Relaxed surfaces of C3Ti4Cl (P63/mmc)

Miller indices refer to the conventional cell with roughly a = 3.1 Å, c = 22.1 Å. A slab's termination, or an adsorbate's site, needn't be the most stable one. Unless it was free, the lattice is the bulk crystal's, which may come from another functional.

A (0001) slab (6 C, 2 Cl and 8 Ti atoms), relaxed in r2SCAN with the first 9 atoms held:
16
Lattice="3.1328 0 0 -1.5664 2.7131 0 0 0 34.7332" pbc="T T F"
Ti 0 1.809 12.042
C 1.566 0.904 13.398
Ti 0 0 14.379
Cl 0 1.809 16.371
Ti 0 0 18.363
C 1.566 0.904 19.343
Ti 0 1.809 20.699
C 0 0 21.877
Ti 1.566 0.904 23.054
Ti 0 0 7.329
C 0 1.809 8.293
Ti 1.566 0.904 9.691
C 0 0 10.849
C 0 1.809 24.39
Ti 0 0 25.415
Cl 1.566 0.904 27.131

A (10-10) slab (24 C, 8 Cl and 32 Ti atoms), relaxed in r2SCAN with the first 40 atoms held:
64
Lattice="3.1328 0 0 0 22.0253 0 0 0 30.0742" pbc="T T F"
Ti 1.566 1.177 11.872
Ti 1.566 9.835 11.872
C 1.566 13.547 11.872
C 1.566 19.491 11.872
C 0 2.534 12.776
C 0 8.479 12.776
Ti 0 12.19 12.776
Cl 0 16.519 12.776
Ti 0 20.848 12.776
C 1.566 0 13.681
Ti 1.566 3.514 13.681
Ti 1.566 7.498 13.681
C 1.566 11.013 13.681
Ti 1.566 14.527 13.681
Ti 1.566 18.511 13.681
Ti 0 1.177 14.585
Cl 0 5.506 14.585
Ti 0 9.835 14.585
C 0 13.547 14.585
C 0 19.491 14.585
C 1.566 2.534 15.489
C 1.566 8.479 15.489
Ti 1.566 12.19 15.489
Cl 1.566 16.519 15.489
Ti 1.566 20.848 15.489
C 0 0 16.394
Ti 0 3.514 16.394
Ti 0 7.498 16.394
C 0 11.013 16.394
Ti 0 14.527 16.394
Ti 0 18.511 16.394
Ti 1.566 1.177 17.298
Cl 1.566 5.506 17.298
Ti 1.566 9.835 17.298
C 1.566 13.547 17.298
C 1.566 19.491 17.298
C 0 2.534 18.202
C 0 8.479 18.202
Ti 0 12.19 18.202
Ti 0 20.848 18.202
Cl 0 16.519 7.196
Ti 1.566 14.615 8.51
Ti 1.566 18.423 8.51
C 0 13.474 9.115
C 0 19.564 9.115
Cl 1.566 16.519 10.047
Ti 1.566 12.254 10.21
Ti 1.566 20.784 10.21
C 0 0.058 10.943
C 0 10.954 10.943
Ti 0 14.59 10.964
Ti 0 18.448 10.964
Ti 1.566 3.577 19.11
Ti 1.566 7.436 19.11
C 1.566 11.071 19.131
C 1.566 21.967 19.131
Ti 0 1.241 19.865
Ti 0 9.772 19.865
Cl 0 5.506 20.027
C 1.566 2.462 20.959
C 1.566 8.551 20.959
Ti 0 3.602 21.564
Ti 0 7.41 21.564
Cl 1.566 5.506 22.878

A (0001) slab (12 C, 4 Cl and 16 Ti atoms), relaxed in r2SCAN with the first 22 atoms held:
32
Lattice="3.1328 0 0 0 5.4262 0 0 0 36.7253" pbc="T T F"
Ti 0 1.809 11.679
Ti 1.566 4.522 11.679
C 0 0 12.856
C 1.566 2.713 12.856
Ti 1.566 0.904 14.034
Ti 0 3.617 14.034
C 0 1.809 15.39
C 1.566 4.522 15.39
Ti 0 0 16.371
Ti 1.566 2.713 16.371
Cl 1.566 0.904 18.363
Cl 0 3.617 18.363
Ti 0 0 20.355
Ti 1.566 2.713 20.355
C 0 1.809 21.335
C 1.566 4.522 21.335
Ti 1.566 0.904 22.692
Ti 0 3.617 22.692
C 0 0 23.869
C 1.566 2.713 23.869
Ti 0 1.809 25.046
Ti 1.566 4.522 25.046
Cl 1.566 4.47 7.549
Ti 0 0.007 9.309
Ti 1.566 2.714 9.324
C 1.566 0.904 10.319
C 0 3.624 10.31
C 1.566 0.911 26.415
C 0 3.617 26.407
Ti 0 0.001 27.401
Ti 1.566 2.72 27.417
Cl 0 1.757 29.177

A (10-13) slab (30 C, 10 Cl and 40 Ti atoms), relaxed in r2SCAN with the first 53 atoms held:
80
Lattice="3.1328 0 0 1.5664 23.4811 0 0 0 32.4057" pbc="T T F"
Ti 3.133 8.926 11.945
C 1.566 7.509 12.385
Ti 3.133 15.482 12.44
Ti 1.566 17.988 12.402
Ti 3.133 20.51 12.369
Ti 3.133 6.091 12.826
C 1.566 4.505 13.204
Cl 3.133 12.987 13.446
Ti 1.566 10.805 13.604
C 1.566 16.088 13.628
Ti 3.133 3.272 13.712
C 3.133 18.779 13.658
C 1.566 21.469 13.688
Cl 1.566 1.09 13.87
C 3.133 9.572 14.112
Ti 1.566 7.986 14.49
C 3.133 6.568 14.93
Ti 3.133 17.047 14.946
Ti 1.566 19.57 14.914
Ti 3.133 22.075 14.876
Ti 1.566 14.542 14.985
Ti 1.566 5.15 15.371
C 3.133 3.564 15.749
Cl 1.566 12.046 15.991
Ti 3.133 9.864 16.149
C 3.133 15.148 16.173
C 1.566 17.838 16.203
C 3.133 20.529 16.233
Ti 1.566 2.331 16.257
Cl 3.133 0.149 16.415
C 1.566 8.631 16.657
Ti 3.133 7.046 17.035
Ti 1.566 21.135 17.421
C 1.566 5.628 17.475
Ti 3.133 13.602 17.53
Ti 1.566 16.107 17.491
Ti 3.133 18.629 17.459
Ti 3.133 4.21 17.915
C 1.566 2.624 18.294
Cl 3.133 11.106 18.536
Ti 1.566 8.924 18.693
C 1.566 14.208 18.718
C 3.133 16.898 18.748
Ti 3.133 1.391 18.802
C 1.566 19.588 18.778
Cl 3.133 22.69 18.96
C 3.133 7.691 19.202
Ti 1.566 6.105 19.58
C 3.133 4.687 20.02
Ti 3.133 15.167 20.036
Ti 1.566 17.689 20.004
Ti 3.133 20.194 19.966
Ti 1.566 3.269 20.46
Ti 3.133 17.297 7.682
C 1.566 18.145 8.59
Ti 1.566 16.402 9.861
Ti 3.133 18.86 10.03
Cl 1.566 13.904 10.664
C 3.133 17.042 11.125
C 1.566 19.809 11.134
Ti 3.133 11.719 11.311
C 1.566 10.427 11.439
C 3.133 1.706 20.839
C 3.133 18.607 21.235
Ti 3.133 7.94 21.27
Cl 1.566 9.86 21.296
C 1.566 15.903 21.309
Ti 1.566 0.415 21.374
C 1.566 6.711 21.739
Cl 1.566 21.735 21.723
Ti 3.133 5.17 22.029
Ti 3.133 16.875 22.424
Ti 1.566 19.34 22.408
C 1.566 3.808 22.571
Ti 3.133 2.368 22.838
C 1.566 0.883 23.483
C 1.566 17.793 23.834
Ti 1.566 23.122 23.814
Ti 3.133 18.816 24.623
Cl 3.133 21.414 25.049

A (10-13) slab (42 C, 14 Cl and 56 Ti atoms), relaxed in r2SCAN with the first 55 atoms held:
112
Lattice="3.1328 0 0 1.5664 23.4811 0 0 0 37.4955" pbc="T T F"
Ti 1.566 7.986 14.49
C 3.133 6.568 14.93
Ti 3.133 17.047 14.946
Ti 1.566 19.57 14.914
Ti 3.133 22.075 14.876
Ti 1.566 14.542 14.985
Ti 1.566 5.15 15.371
C 3.133 3.564 15.749
Cl 1.566 12.046 15.991
Ti 3.133 9.864 16.149
C 3.133 15.148 16.173
C 1.566 17.838 16.203
C 3.133 20.529 16.233
Ti 1.566 2.331 16.257
Cl 3.133 0.149 16.415
C 1.566 8.631 16.657
Ti 3.133 7.046 17.035
Ti 1.566 21.135 17.421
C 1.566 5.628 17.475
Ti 3.133 13.602 17.53
Ti 1.566 16.107 17.491
Ti 3.133 18.629 17.459
Ti 3.133 4.21 17.915
C 1.566 2.624 18.294
Cl 3.133 11.106 18.536
Ti 1.566 8.924 18.693
C 1.566 14.208 18.718
C 3.133 16.898 18.748
Ti 3.133 1.391 18.802
C 1.566 19.588 18.778
Cl 3.133 22.69 18.96
C 3.133 7.691 19.202
Ti 1.566 6.105 19.58
C 3.133 4.687 20.02
Ti 3.133 15.167 20.036
Ti 1.566 17.689 20.004
Ti 3.133 20.194 19.966
Ti 1.566 12.661 20.074
Ti 1.566 3.269 20.46
C 3.133 1.683 20.838
Cl 1.566 10.166 21.081
Ti 3.133 7.984 21.238
Ti 1.566 0.45 21.347
C 3.133 13.267 21.263
C 1.566 15.957 21.293
C 3.133 18.648 21.323
Cl 1.566 21.749 21.505
C 1.566 6.751 21.747
Ti 3.133 5.165 22.125
Ti 3.133 16.748 22.549
Ti 1.566 19.254 22.511
C 1.566 3.747 22.565
Ti 3.133 11.721 22.619
Ti 1.566 14.226 22.581
Ti 3.133 2.329 23.005
Ti 3.133 17.391 7.695
C 1.566 18.2 8.631
Ti 1.566 16.431 9.852
Ti 3.133 18.881 10.106
Cl 1.566 13.921 10.639
C 3.133 17.035 11.13
C 1.566 19.779 11.226
Ti 3.133 11.67 11.304
C 1.566 10.419 11.493
Ti 3.133 8.892 12.115
C 1.566 7.452 12.375
Ti 3.133 15.43 12.389
Ti 1.566 17.908 12.443
Ti 3.133 20.44 12.509
Ti 3.133 6.084 12.919
C 1.566 4.52 13.207
Cl 3.133 12.996 13.398
Ti 1.566 10.835 13.621
C 1.566 16.057 13.616
Cl 1.566 1.302 13.7
Ti 3.133 3.31 13.688
C 3.133 18.764 13.695
C 1.566 21.452 13.747
C 3.133 9.528 14.122
C 1.566 0.732 23.371
Cl 3.133 9.061 23.646
Ti 1.566 7.057 23.819
C 1.566 12.352 23.765
C 3.133 15.018 23.798
C 1.566 17.714 23.835
Ti 1.566 22.951 23.875
Cl 3.133 20.805 24.118
C 3.133 5.801 24.311
Ti 1.566 4.206 24.643
Ti 3.133 13.37 25.027
Ti 1.566 15.88 25.026
Ti 3.133 18.37 25.024
C 3.133 2.795 25.079
Ti 1.566 1.328 25.481
C 1.566 23.279 25.912
C 1.566 14.078 26.327
C 3.133 16.765 26.283
Ti 3.133 6.025 26.374
Cl 1.566 7.948 26.432
Ti 3.133 21.996 26.464
C 1.566 4.792 26.817
Cl 1.566 19.862 26.826
Ti 3.133 3.247 27.086
Ti 3.133 15.02 27.444
Ti 1.566 17.477 27.463
C 1.566 1.895 27.623
Ti 3.133 0.466 27.904
C 3.133 22.472 28.572
C 1.566 15.924 28.876
Ti 1.566 21.235 28.916
Ti 3.133 16.929 29.682
Cl 3.133 19.524 30.149

A (10-12) slab (24 C, 8 Cl and 32 Ti atoms), relaxed in r2SCAN with the first 38 atoms held:
64
Lattice="3.1328 0 0 0 22.6838 0 0 0 29.553" pbc="T T F"
Ti 0 12.807 11.666
C 0 6.502 11.975
Ti 0 21.664 11.985
C 1.566 11.639 12.309
Ti 1.566 19.161 12.3
Ti 1.566 5.334 12.619
Ti 0 16.676 12.619
Ti 0 10.105 12.863
Cl 0 3.183 13.02
C 1.566 0.081 13.187
C 1.566 8.746 13.459
C 0 20.088 13.459
C 1.566 17.411 13.731
Cl 0 14.309 13.898
Ti 0 7.386 14.056
Ti 0 0.816 14.3
Ti 1.566 12.158 14.3
C 1.566 5.853 14.609
Ti 1.566 21.015 14.619
C 0 10.99 14.944
Ti 0 18.512 14.934
Ti 0 4.685 15.253
Ti 1.566 16.027 15.253
Ti 1.566 9.456 15.497
Cl 1.566 2.534 15.655
C 0 22.116 15.822
C 0 8.097 16.094
C 1.566 19.439 16.094
C 0 16.762 16.366
Cl 1.566 13.66 16.533
Ti 1.566 6.737 16.69
Ti 1.566 0.167 16.934
Ti 0 11.509 16.934
C 0 5.204 17.244
Ti 0 20.366 17.253
C 1.566 10.341 17.578
Ti 1.566 17.863 17.568
Ti 1.566 4.036 17.887
Cl 0 14.899 7.718
Ti 0 17.53 7.823
C 1.566 18.618 8.503
Ti 1.566 13.327 9.133
C 0 12.139 9.604
Ti 0 19.695 9.807
Ti 1.566 17.248 10.101
Ti 1.566 10.724 10.406
C 0 9.317 10.824
C 1.566 20.79 10.798
Cl 1.566 14.938 11.049
C 0 18.108 11.179
Ti 1.566 8.027 11.519
Ti 0 8.816 18.034
C 1.566 21.419 18.374
Cl 0 1.905 18.504
C 1.566 7.525 18.729
C 0 18.737 18.755
Ti 0 6.119 19.147
Ti 0 22.279 19.452
Ti 1.566 19.832 19.746
C 1.566 4.703 19.949
Ti 0 3.516 20.42
C 0 20.909 21.05
Ti 1.566 21.996 21.73
Cl 1.566 1.944 21.835

A (10-11) slab (24 C, 8 Cl and 32 Ti atoms), relaxed in r2SCAN with the first 40 atoms held:
64
Lattice="3.1328 0 0 1.5664 22.1917 0 0 0 30.1642" pbc="T T F"
Cl 1.566 15.842 11.594
C 3.133 10.267 11.819
Ti 1.566 20.139 12.124
Ti 3.133 13.755 12.248
C 3.133 1.63 12.577
Ti 1.566 8.987 12.572
Ti 3.133 17.709 12.736
C 1.566 12.671 13.026
C 3.133 21.197 13.165
C 3.133 7.531 13.304
Ti 1.566 2.493 13.595
Ti 3.133 11.214 13.758
C 1.566 18.571 13.753
Ti 1.566 6.447 14.082
Ti 3.133 0.063 14.207
Cl 3.133 15.511 14.287
C 1.566 9.935 14.512
Cl 3.133 4.359 14.736
Ti 3.133 19.807 14.816
Ti 1.566 13.423 14.941
C 1.566 1.299 15.27
Ti 3.133 8.656 15.265
Ti 1.566 17.377 15.428
C 3.133 12.339 15.719
C 1.566 20.865 15.858
C 1.566 7.199 15.997
Ti 3.133 2.161 16.288
C 3.133 18.239 16.446
Ti 1.566 10.882 16.451
Ti 3.133 6.115 16.775
Ti 3.133 21.923 16.899
Cl 1.566 15.179 16.98
C 3.133 9.603 17.204
Cl 1.566 4.028 17.429
Ti 1.566 19.475 17.509
Ti 3.133 13.091 17.634
C 3.133 0.967 17.963
Ti 1.566 8.324 17.958
C 1.566 12.008 18.412
C 3.133 20.533 18.551
Ti 3.133 17.991 7.884
Cl 3.133 15.404 8.098
C 1.566 19.139 8.437
Ti 3.133 20.382 9.609
Ti 1.566 14.066 9.723
Ti 1.566 17.974 10.186
C 3.133 12.911 10.278
C 1.566 21.564 10.47
C 3.133 18.962 11.14
Ti 1.566 11.59 11.229
Ti 1.566 0.362 11.597
C 3.133 6.912 18.67
Ti 1.566 1.91 18.982
Ti 3.133 10.546 19.05
Ti 1.566 5.747 19.452
Ti 1.566 21.698 19.454
C 1.566 9.334 19.893
Cl 3.133 3.72 20.13
Ti 3.133 7.982 20.479
C 1.566 0.589 20.692
Ti 3.133 1.645 21.428
C 1.566 6.627 21.422
Ti 3.133 5.426 21.883
Cl 1.566 3.375 22.961

A (10-18) slab (36 C, 12 Cl and 48 Ti atoms), relaxed in r2SCAN:
96
Lattice="3.1328 0 0 0 30.9227 0 0 0 25.9583" pbc="T T F"
C 0 0.101 7.375
Cl 1.566 20.483 7.387
Ti 1.566 7.38 7.632
C 0 8.644 7.737
Ti 1.566 22.886 7.658
Ti 0 29.09 8.026
Ti 1.566 10.203 8.184
C 0 11.625 8.255
Ti 1.566 0.57 8.363
C 0 27.088 8.405
Cl 1.566 3.581 8.629
Ti 1.566 13.036 8.607
C 0 14.653 8.605
Ti 0 25.097 8.789
Ti 1.566 15.878 8.893
C 0 22.886 8.955
Cl 0 18.097 9.203
C 1.566 29.533 9.328
Ti 0 5.418 9.449
Ti 0 20.901 9.401
C 1.566 6.749 9.583
Ti 1.566 27.33 9.747
Ti 0 8.319 9.988
C 1.566 9.762 10.198
C 1.566 25.246 10.187
Ti 0 11.249 10.46
Cl 0 1.46 10.583
Ti 1.566 23.151 10.581
C 1.566 12.788 10.705
Ti 0 14.18 10.727
Ti 0 29.678 10.731
C 1.566 20.876 10.78
Ti 1.566 3.466 11.322
Cl 1.566 16.204 11.322
Ti 1.566 18.912 11.328
C 0 4.804 11.401
C 0 27.69 11.377
Ti 0 25.429 11.71
Ti 1.566 6.399 11.811
C 0 7.854 12.064
C 0 23.317 12.067
Ti 1.566 9.342 12.31
Ti 0 21.21 12.403
C 0 10.899 12.639
Cl 1.566 30.437 12.632
Ti 1.566 12.244 12.698
C 0 18.958 12.672
Ti 1.566 27.726 12.667
Ti 0 1.539 13.26
C 1.566 2.885 13.32
Cl 0 14.269 13.326
Ti 0 16.98 13.291
C 1.566 25.748 13.287
Ti 0 4.442 13.649
Ti 1.566 23.496 13.555
C 1.566 5.93 13.895
C 1.566 21.389 13.891
Ti 0 7.385 14.147
Ti 1.566 19.278 14.249
C 1.566 8.98 14.557
Ti 0 10.318 14.636
C 1.566 17.016 14.581
Ti 0 25.794 14.63
Cl 0 28.502 14.636
Ti 1.566 15.028 15.227
C 0 23.831 15.178
Ti 1.566 30.527 15.231
C 0 0.995 15.253
Cl 1.566 12.323 15.375
Ti 0 21.556 15.378
Ti 1.566 2.534 15.498
C 0 4.022 15.761
C 0 19.46 15.771
Ti 1.566 5.464 15.97
Ti 0 17.376 16.212
C 0 7.034 16.376
Ti 1.566 8.365 16.509
C 0 15.173 16.631
Ti 1.566 23.806 16.558
Cl 1.566 26.609 16.755
C 1.566 21.82 17.003
Ti 0 28.828 17.065
Ti 1.566 19.61 17.169
Cl 0 10.203 17.329
Ti 0 0.747 17.352
C 1.566 30.053 17.353
Ti 0 13.213 17.595
C 1.566 17.618 17.553
C 1.566 2.158 17.703
Ti 0 3.581 17.774
Ti 1.566 15.617 17.932
C 1.566 5.139 18.221
Ti 0 6.404 18.326
Ti 0 21.82 18.3
C 1.566 13.683 18.583
Cl 0 24.223 18.572

A (11-21) slab (42 C, 14 Cl and 56 Ti atoms), relaxed in r2SCAN with the first 42 atoms held:
112
Lattice="5.4262 0 0 2.7131 22.0809 0 0 0 25.541" pbc="T T F"
C 3.617 2.083 10.738
Ti 5.426 3.061 10.808
Cl 1.809 5.048 10.949
Ti 5.426 7.035 11.09
C 3.617 8.013 11.16
Ti 1.809 9.366 11.256
C 5.426 10.54 11.34
Ti 3.617 11.715 11.423
C 1.809 13.068 11.519
Ti 5.426 14.046 11.589
Cl 3.617 16.033 11.73
Ti 5.426 18.02 11.872
C 7.235 18.998 11.941
Ti 3.617 20.351 12.037
C 5.426 21.525 12.121
Ti 4.522 0.619 12.204
C 0.904 1.972 12.301
Ti 2.713 2.95 12.37
Cl 4.522 4.937 12.512
Ti 2.713 6.924 12.653
C 6.331 7.902 12.722
Ti 4.522 9.255 12.819
C 2.713 10.429 12.902
Ti 6.331 11.604 12.986
C 4.522 12.957 13.082
Ti 2.713 13.935 13.151
Cl 6.331 15.922 13.293
Ti 2.713 17.909 13.434
C 4.522 18.887 13.504
Ti 6.331 20.24 13.6
C 2.713 21.414 13.683
Ti 1.809 0.508 13.767
C 3.617 1.861 13.863
Ti 5.426 2.839 13.933
Cl 1.809 4.826 14.074
Ti 5.426 6.813 14.215
C 3.617 7.791 14.285
Ti 1.809 9.144 14.381
C 5.426 10.318 14.465
Ti 3.617 11.493 14.548
C 1.809 12.846 14.644
Ti 5.426 13.824 14.714
Cl 5.553 5.367 6.268
Cl 5.078 16.346 7.11
Ti 6.599 20.643 7.571
C 2.777 21.762 7.583
C 3.502 2.315 7.685
Ti 5.115 3.362 7.743
Ti 1.771 0.973 7.776
Ti 5.095 7.157 7.993
C 3.466 8.156 8.082
Ti 1.713 9.493 8.338
C 5.425 10.75 8.307
Ti 3.71 11.995 8.516
C 1.953 13.348 8.453
Ti 5.742 14.351 8.525
Ti 5.589 18.151 8.798
C 7.291 19.244 8.826
Ti 3.609 20.541 9.04
C 5.459 21.716 8.952
Ti 4.535 0.865 9.111
C 0.879 2.207 9.139
Ti 2.707 3.204 9.289
Cl 4.427 5.159 9.281
Ti 2.694 7.105 9.572
C 6.287 8.094 9.552
Ti 4.514 9.467 9.685
C 2.712 10.652 9.714
Ti 6.338 11.832 9.853
C 4.562 13.205 9.922
Cl 6.441 16.149 10.035
Ti 2.726 14.188 10.067
Ti 2.679 18.097 10.314
C 4.533 19.045 10.342
Ti 6.327 20.453 10.537
C 2.723 21.628 10.587
Ti 1.812 0.756 10.689
Ti 5.469 17.782 14.943
Cl 3.66 15.807 14.96
C 7.285 18.801 15.072
Ti 3.652 20.133 15.147
Ti 4.519 0.392 15.334
C 5.438 21.303 15.315
C 0.87 1.786 15.475
Ti 2.708 2.764 15.451
Cl 4.436 4.707 15.743
Ti 2.695 6.67 15.728
C 6.287 7.641 15.888
Ti 4.514 9.018 15.947
C 2.712 10.194 16.088
Ti 6.339 11.381 16.113
C 4.563 12.747 16.243
Ti 2.734 13.726 16.249
Cl 6.43 15.657 16.576
Ti 2.789 17.717 16.61
C 4.639 18.537 16.644
Ti 6.539 19.927 16.631
Ti 1.743 0.367 16.677
C 2.785 21.22 16.697
C 3.488 1.714 16.934
Ti 5.109 2.716 17.025
Ti 5.097 6.503 17.305
Ti 1.715 8.854 17.288
C 3.465 7.498 17.352
C 5.428 10.095 17.498
Ti 3.713 11.348 17.467
C 1.955 12.678 17.727
Ti 5.719 13.624 17.837
C 7.142 18.436 18.042
Ti 5.547 17.505 18.062
Cl 5.568 4.493 18.757
Cl 4.995 15.417 19.441

A (11-22) slab (42 C, 14 Cl and 56 Ti atoms), relaxed in r2SCAN:
112
Lattice="5.4262 0 0 0 22.247 0 0 0 25.5556" pbc="T T F"
Cl 2.968 5.408 6.62
Cl 5.098 16.538 6.671
C 5.186 10.95 7.621
Ti 4.619 1.04 7.754
C 0.819 2.194 7.796
Ti 3.571 12.011 7.788
C 1.891 13.419 7.85
Ti 2.395 3.323 7.929
Ti 0.276 14.427 7.96
Ti 0.317 18.24 8.442
Ti 2.444 7.078 8.456
C 0.85 8.069 8.645
C 1.917 19.302 8.588
Ti 4.587 9.537 8.872
Ti 3.587 20.6 8.93
C 5.366 21.859 8.87
C 2.752 10.679 8.998
Ti 0.9 11.8 9.056
Ti 1.694 0.814 9.192
C 3.568 2.11 9.176
C 4.554 13.237 9.264
Ti 5.403 3.118 9.437
Ti 2.711 14.156 9.472
Cl 1.08 16.172 9.536
Cl 1.692 5.025 9.575
Ti 5.399 6.956 9.983
C 3.57 7.887 10.029
Ti 2.726 18.101 9.955
C 4.561 19.11 9.987
Ti 1.836 9.289 10.313
Ti 0.881 20.461 10.253
C 2.694 21.602 10.431
C 0.031 10.439 10.497
Ti 4.467 0.577 10.668
Ti 3.649 11.648 10.745
C 0.861 1.852 10.82
Ti 2.668 2.895 10.903
C 1.845 12.972 10.89
Ti 0.062 13.941 10.957
Cl 3.724 15.959 11.143
Cl 4.456 4.79 11.161
Ti 0.046 17.893 11.4
Ti 2.667 6.726 11.499
C 1.849 18.873 11.624
C 0.864 7.703 11.667
Ti 3.631 20.209 11.831
Ti 4.519 9.05 11.885
C 2.72 10.217 12.026
C 5.416 21.383 11.984
Ti 1.787 0.339 12.167
Ti 0.925 11.412 12.221
C 3.573 1.675 12.361
C 4.57 12.764 12.404
Ti 5.393 2.656 12.482
Ti 2.76 13.731 12.581
Cl 1.749 4.569 12.778
Cl 0.992 15.693 12.778
Ti 2.76 17.654 12.975
Ti 5.393 6.482 13.074
C 3.573 7.463 13.195
C 4.57 18.621 13.152
Ti 0.925 19.973 13.335
Ti 1.787 8.8 13.388
C 2.72 21.168 13.529
C 5.416 10.002 13.572
Ti 4.519 0.089 13.671
Ti 3.631 11.176 13.725
C 0.864 1.436 13.889
C 1.849 12.512 13.931
Ti 2.667 2.412 14.057
Ti 0.046 13.492 14.155
Cl 4.456 4.348 14.395
Cl 3.724 15.426 14.413
Ti 0.062 17.445 14.598
Ti 2.668 6.243 14.653
C 0.861 7.286 14.735
C 1.845 18.413 14.666
Ti 3.649 19.737 14.81
Ti 4.467 8.562 14.887
C 2.694 9.783 15.124
C 0.031 20.946 15.058
Ti 1.836 22.097 15.242
Ti 0.881 10.925 15.302
C 3.57 1.251 15.527
Ti 5.399 2.182 15.572
C 4.561 12.275 15.568
Ti 2.726 13.284 15.6
Cl 1.692 4.113 15.98
Cl 1.08 15.213 16.019
Ti 5.403 6.02 16.119
Ti 2.711 17.23 16.084
C 4.554 18.148 16.291
C 3.568 7.028 16.379
Ti 1.694 8.324 16.364
Ti 0.9 19.586 16.499
Ti 3.587 10.785 16.626
C 2.752 20.706 16.558
C 5.366 9.527 16.686
Ti 4.587 21.848 16.684
C 0.85 1.069 16.91
C 1.917 12.083 16.967
Ti 2.444 2.06 17.1
Ti 0.317 13.146 17.114
Ti 2.395 5.815 17.627
Ti 0.276 16.958 17.595
C 1.891 17.966 17.706
C 0.819 6.944 17.76
Ti 4.619 8.098 17.801
Ti 3.571 19.374 17.767
C 5.186 20.435 17.935
Cl 2.968 3.73 18.935
Cl 5.098 14.847 18.884
